Relaxed structures from a DFT study of one Mn atom on free-standing monolayer h-BN with a six-atom hole (one ring) whose 6 rim atoms each carry one H

They can include metastable forms and reference structures, such as a clean host or a free molecule. Learned potentials proposed many of the starting structures, and made any amorphous part.

A slab (B33H6MnN33, net moment 3 μB), relaxed in r2SCAN+rVV10:
73
Lattice="14.9964 0 0 -7.4982 12.9873 0 0 0 14" pbc="T T F"
Mn -5.91 12.98 5.9
H 13.482 0.882 7.2
B 12.444 1.479 7.246
N 11.223 0.744 7.277
B 9.969 1.462 7.314
H -0.026 1.967 7.334
N 9.971 2.903 7.316
N 12.466 2.904 7.268
N -0.023 2.971 7.299
B -1.272 3.635 7.279
B 1.235 3.634 7.326
B 8.721 3.622 7.347
B 11.218 3.628 7.296
N -1.276 5.077 7.286
N 1.231 5.079 7.316
N 11.222 5.069 7.311
B -2.522 5.79 7.305
B -0.02 5.792 7.304
B 2.48 5.79 7.333
B 9.974 5.784 7.347
N -2.521 7.233 7.331
N -0.02 7.235 7.318
N 2.48 7.233 7.332
B 3.728 7.949 7.345
B -1.268 7.951 7.339
B 1.231 7.952 7.329
N 1.231 9.395 7.34
N 3.727 9.389 7.339
B 2.48 10.115 7.332
B 4.973 10.113 7.341
N 4.926 11.529 7.296
N 2.474 11.559 7.323
H 5.794 12.035 7.281
B 3.722 12.279 7.294
N 8.726 0.737 7.354
B 2.46 1.44 7.366
B 7.478 1.458 7.393
N 2.472 2.901 7.36
N 4.975 2.896 7.397
N 7.475 2.9 7.375
B 3.716 3.614 7.371
B 6.221 3.617 7.378
N 3.726 5.063 7.352
N 6.225 5.062 7.366
N 8.724 5.064 7.355
B 4.973 5.781 7.36
B 7.473 5.78 7.371
N 4.978 7.226 7.36
N 7.477 7.225 7.396
N 9.977 7.227 7.382
B -3.768 7.946 7.373
B 6.226 7.942 7.383
B 8.727 7.938 7.427
N -3.765 9.39 7.425
N -1.266 9.393 7.379
N 6.236 9.391 7.391
B -2.509 10.111 7.441
B -0.015 10.115 7.37
N -0.014 11.557 7.389
B -1.255 12.28 7.45
B 1.231 12.281 7.354
N 6.234 0.734 7.453
B 4.981 1.455 7.469
N 8.728 9.386 7.503
B -5.009 10.097 7.531
B 7.479 10.08 7.464
H 7.488 11.282 7.498
N -2.497 11.551 7.508
N 3.742 0.725 7.553
N -4.964 11.534 7.646
B -3.724 12.285 7.615
H 1.465 0.887 7.87
H -5.754 11.973 8.1

A slab (B33H6MnN33, net moment 3 μB), relaxed in r2SCAN+rVV10:
73
Lattice="14.9964 0 0 -7.4982 12.9873 0 0 0 14" pbc="T T F"
H 5.728 11.951 5.91
H 13.503 0.865 6.105
N 11.229 0.708 6.444
N 4.94 11.516 6.372
B 3.699 12.267 6.398
B 9.991 1.438 6.532
N 6.245 9.37 6.534
B 4.985 10.08 6.498
N 2.473 11.534 6.514
N 8.738 0.717 6.56
B 7.495 1.441 6.62
B 12.513 1.424 6.613
H 0.002 1.951 6.575
N 7.498 2.883 6.635
N 9.997 2.879 6.6
N 12.5 2.885 6.607
N 0 2.954 6.629
B -1.259 3.618 6.628
B 8.751 3.6 6.629
B 11.256 3.598 6.615
N 8.747 5.045 6.647
N 11.246 5.046 6.643
B 7.499 5.763 6.648
N 4.996 7.21 6.64
N 7.495 7.209 6.635
B 3.744 7.929 6.648
B 6.245 7.921 6.604
N 1.242 9.376 6.644
N 3.741 9.373 6.602
B 2.485 10.094 6.584
B 7.493 10.063 6.581
H 7.483 11.267 6.551
N -0.011 11.54 6.636
B 1.231 12.263 6.57
N 3.749 0.727 6.733
N 6.246 0.72 6.664
B 5.003 1.445 6.696
B 2.527 1.462 6.737
N 2.506 2.886 6.701
N 5.001 2.886 6.686
B 1.248 3.617 6.676
B 3.754 3.611 6.693
B 6.252 3.605 6.662
N 6.248 5.047 6.658
N -1.255 5.062 6.659
N 1.252 5.06 6.691
N 3.75 5.051 6.686
B -2.504 5.772 6.661
B -0.004 5.774 6.68
B 2.498 5.773 6.69
B 4.999 5.767 6.665
B 9.999 5.764 6.652
N -2.504 7.215 6.681
N -0.004 7.217 6.686
N 2.497 7.215 6.68
N 9.994 7.209 6.667
B -3.752 7.932 6.682
B -1.255 7.935 6.685
B 1.244 7.934 6.674
B 8.746 7.925 6.652
N -3.751 9.372 6.7
N -1.255 9.377 6.686
N 8.736 9.374 6.656
B -4.997 10.096 6.706
B -2.504 10.098 6.701
B -0.009 10.098 6.656
N -2.498 11.542 6.708
B -3.746 12.262 6.737
B -1.255 12.264 6.671
H 1.489 0.865 6.77
N -4.95 11.512 6.755
H -5.817 12.018 6.774
Mn 13.406 0 8.09

A slab (B33H6MnN33, net moment 3 μB), relaxed in r2SCAN+rVV10:
73
Lattice="14.9964 0 0 -7.4982 12.9873 0 0 0 14" pbc="T T F"
H 1.496 0.868 5.477
H 7.492 11.257 5.504
N 3.751 0.73 5.618
H 13.496 0.865 5.583
B 2.529 1.464 5.574
H -0.004 1.947 5.614
N 2.504 2.889 5.629
N -0.003 2.952 5.635
B 1.248 3.619 5.644
N 8.741 9.373 5.64
B -4.995 10.096 5.632
B 7.494 10.065 5.606
N -4.946 11.513 5.594
H -5.816 12.015 5.56
B -3.743 12.264 5.623
N 6.248 0.724 5.696
N 8.742 0.724 5.722
N 11.239 0.73 5.694
B 5.003 1.448 5.669
B 7.495 1.446 5.715
B 9.986 1.448 5.715
B 12.462 1.463 5.651
N 4.999 2.889 5.686
N 7.495 2.889 5.72
N 9.991 2.89 5.718
N 12.485 2.888 5.673
B -1.255 3.619 5.664
B 3.753 3.614 5.674
B 6.247 3.61 5.711
B 8.742 3.611 5.724
B 11.237 3.614 5.705
N -1.257 5.06 5.689
N 1.25 5.06 5.679
N 3.748 5.054 5.7
N 6.246 5.052 5.719
N 8.744 5.052 5.724
N 11.241 5.054 5.713
B -2.504 5.777 5.704
B -0.003 5.777 5.693
B 2.497 5.777 5.697
B 4.996 5.773 5.715
B 7.495 5.771 5.72
B 9.993 5.773 5.717
N -2.502 7.217 5.707
N -0.003 7.219 5.709
N 2.496 7.217 5.713
N 4.995 7.213 5.718
N 7.495 7.213 5.707
N 9.995 7.214 5.705
B -3.751 7.935 5.696
B -1.252 7.939 5.708
B 1.246 7.938 5.715
B 3.744 7.935 5.715
B 6.244 7.93 5.703
B 8.745 7.93 5.688
N -3.747 9.374 5.673
N -1.252 9.38 5.706
N 1.244 9.38 5.722
N 3.74 9.374 5.713
N 6.248 9.374 5.671
B -2.5 10.101 5.682
B -0.004 10.102 5.714
B 2.493 10.101 5.72
B 4.988 10.096 5.693
N -2.494 11.545 5.668
N -0.004 11.545 5.713
N 2.487 11.545 5.719
N 4.94 11.513 5.698
H 5.81 12.016 5.686
B -1.25 12.267 5.693
B 1.243 12.267 5.719
B 3.737 12.264 5.704
Mn -7.349 12.891 8.523

A slab (B33H6MnN33, net moment 3 μB), relaxed in r2SCAN+rVV10:
73
Lattice="14.9964 0 0 -7.4982 12.9873 0 0 0 14" pbc="T T F"
Mn -0.779 1.389 5.902
H 7.499 11.253 7.214
B 5.008 5.763 7.347
B 7.507 5.759 7.348
N 2.502 7.205 7.333
N 5.003 7.202 7.313
N 7.504 7.201 7.319
B 1.253 7.931 7.341
B 3.752 7.925 7.308
B 6.253 7.918 7.3
B 8.753 7.92 7.318
N -3.742 9.368 7.326
N -1.246 9.373 7.343
N 1.25 9.37 7.32
N 3.747 9.361 7.289
N 6.256 9.362 7.273
N 8.748 9.365 7.282
B -4.99 10.088 7.297
B -2.494 10.094 7.334
B 0.003 10.094 7.331
B 2.5 10.092 7.306
B 4.994 10.086 7.282
B 7.5 10.055 7.254
N -4.942 11.506 7.296
N -2.489 11.538 7.338
N 0.002 11.536 7.332
N 2.491 11.531 7.317
N 4.944 11.499 7.3
H -5.814 12.004 7.28
H 5.815 11.999 7.334
B -3.739 12.255 7.34
B -1.242 12.258 7.344
B 1.252 12.257 7.333
B 3.741 12.257 7.326
N 3.753 0.722 7.387
N 6.257 0.716 7.357
N 8.756 0.713 7.352
N 11.255 0.708 7.359
B 5.013 1.438 7.38
B 7.511 1.434 7.359
B 10.015 1.429 7.37
B 12.526 1.428 7.363
N 5.008 2.88 7.393
N 7.508 2.878 7.365
N 10.008 2.878 7.397
B 3.766 3.607 7.424
B 6.262 3.599 7.37
B 8.76 3.596 7.378
N 1.257 5.049 7.424
N 3.757 5.044 7.381
N 6.256 5.04 7.355
N 8.755 5.041 7.376
B 0.003 5.776 7.442
B 2.508 5.768 7.373
B 10.002 5.764 7.395
N -2.497 7.214 7.392
N 0.004 7.212 7.381
N 10.002 7.206 7.357
B -3.746 7.93 7.357
B -1.247 7.934 7.372
H 1.488 0.861 7.493
B 2.535 1.454 7.46
N 2.511 2.883 7.499
B 1.266 3.619 7.529
B 11.253 3.604 7.469
N 11.251 5.049 7.454
N -1.249 5.066 7.509
B -2.502 5.778 7.452
N -0.001 2.939 7.643
N 12.504 2.896 7.552
B -1.271 3.637 7.613
H 13.504 0.842 7.866
H 0.013 2.035 8.098

A slab (B33H6MnN33, net moment 3 μB), relaxed in r2SCAN+rVV10:
73
Lattice="14.9964 0 0 -7.4982 12.9873 0 0 0 14" pbc="T T F"
Mn -0.775 1.414 5.896
H 7.498 11.262 7.209
N 8.753 0.723 7.346
N 11.253 0.718 7.34
B 5.005 5.772 7.349
B 7.504 5.768 7.348
N 2.5 7.214 7.33
N 5.001 7.211 7.307
N 7.501 7.211 7.318
B 1.251 7.941 7.338
B 3.749 7.934 7.299
B 6.25 7.928 7.293
B 8.75 7.93 7.323
N -3.745 9.378 7.345
N 1.247 9.379 7.314
N 3.744 9.37 7.273
N 6.253 9.371 7.26
N 8.745 9.374 7.296
B -4.993 10.098 7.327
B 0 10.104 7.333
B 2.497 10.101 7.292
B 4.991 10.095 7.26
B 7.498 10.065 7.253
N -4.945 11.516 7.35
N -0.001 11.546 7.336
N 2.488 11.541 7.301
N 4.941 11.509 7.265
H -5.817 12.014 7.344
H 5.812 12.008 7.292
B 1.249 12.267 7.327
B 3.738 12.267 7.301
N 3.751 0.732 7.428
N 6.254 0.725 7.376
B 5.011 1.448 7.407
B 7.508 1.444 7.364
B 10.013 1.438 7.358
B 12.524 1.437 7.351
N 5.005 2.89 7.413
N 7.505 2.887 7.369
N 10.005 2.888 7.388
B 3.763 3.616 7.443
B 6.259 3.609 7.379
B 8.758 3.606 7.375
N 6.253 5.05 7.358
N 1.254 5.059 7.432
N 3.754 5.054 7.39
N 8.752 5.05 7.374
N 11.249 5.058 7.448
B -2.505 5.787 7.449
B 0.001 5.785 7.444
B 2.505 5.778 7.378
B 10 5.774 7.393
N -2.499 7.224 7.394
N 0.001 7.221 7.381
N 9.999 7.215 7.361
B -3.749 7.94 7.364
B -1.25 7.943 7.375
N -1.249 9.383 7.35
B -2.497 10.104 7.353
N -2.492 11.548 7.366
B -3.742 12.264 7.382
B -1.245 12.268 7.361
H 1.487 0.871 7.536
B 2.533 1.464 7.497
N 2.509 2.893 7.524
N 12.502 2.905 7.543
B 1.263 3.629 7.542
B 11.25 3.613 7.46
N -1.252 5.076 7.507
B -1.275 3.647 7.613
N -0.004 2.949 7.651
H 13.499 0.85 7.857
H 0.008 2.044 8.104

A slab (B33H6MnN33, net moment 3 μB), relaxed in r2SCAN+rVV10:
73
Lattice="14.9964 0 0 -7.4982 12.9873 0 0 0 14" pbc="T T F"
H 1.51 0.865 5.453
N 3.763 0.726 5.638
H 13.506 0.861 5.596
B 2.541 1.46 5.576
H 0.008 1.945 5.598
N 0.008 2.949 5.63
N 2.516 2.885 5.636
H 7.504 11.256 5.598
N -4.934 11.51 5.637
H -5.804 12.012 5.605
N 6.259 0.721 5.729
N 11.251 0.726 5.728
B 5.015 1.444 5.696
B 7.506 1.442 5.749
B 9.998 1.444 5.748
B 12.473 1.459 5.672
N 5.01 2.886 5.713
N 10.002 2.886 5.749
N 12.497 2.885 5.691
B -1.244 3.615 5.675
B 1.26 3.616 5.65
B 3.764 3.611 5.696
B 6.259 3.607 5.744
B 11.249 3.61 5.731
N -1.245 5.056 5.712
N 1.262 5.057 5.699
N 3.76 5.05 5.728
N 11.253 5.05 5.743
B -2.493 5.773 5.734
B 0.008 5.773 5.717
B 2.509 5.773 5.725
B 5.008 5.769 5.75
N -2.491 7.213 5.742
N 0.008 7.215 5.741
N 2.507 7.213 5.748
N 10.006 7.21 5.745
B -3.739 7.932 5.736
B -1.241 7.935 5.742
B 1.257 7.935 5.749
B 8.757 7.926 5.734
N -3.736 9.37 5.715
N -1.24 9.377 5.742
N 6.26 9.37 5.73
N 8.753 9.37 5.695
B -4.983 10.092 5.68
B -2.489 10.097 5.72
B 0.008 10.098 5.75
B 4.999 10.093 5.747
B 7.506 10.062 5.675
N -2.482 11.541 5.702
N 0.008 11.542 5.748
B -3.731 12.26 5.654
B -1.238 12.263 5.726
B 3.748 12.26 5.746
N 8.753 0.721 5.758
N 7.506 2.885 5.755
B 8.753 3.607 5.757
N 6.257 5.048 5.755
N 8.755 5.048 5.76
B 7.506 5.767 5.758
B 10.005 5.769 5.752
N 5.006 7.21 5.759
N 7.506 7.209 5.751
B 3.755 7.932 5.755
B 6.256 7.926 5.75
N 1.256 9.376 5.758
N 3.752 9.37 5.758
B 2.504 10.097 5.76
N 2.498 11.541 5.757
N 4.951 11.51 5.755
H 5.822 12.013 5.75
B 1.254 12.263 5.755
Mn 0.209 0.104 8.547
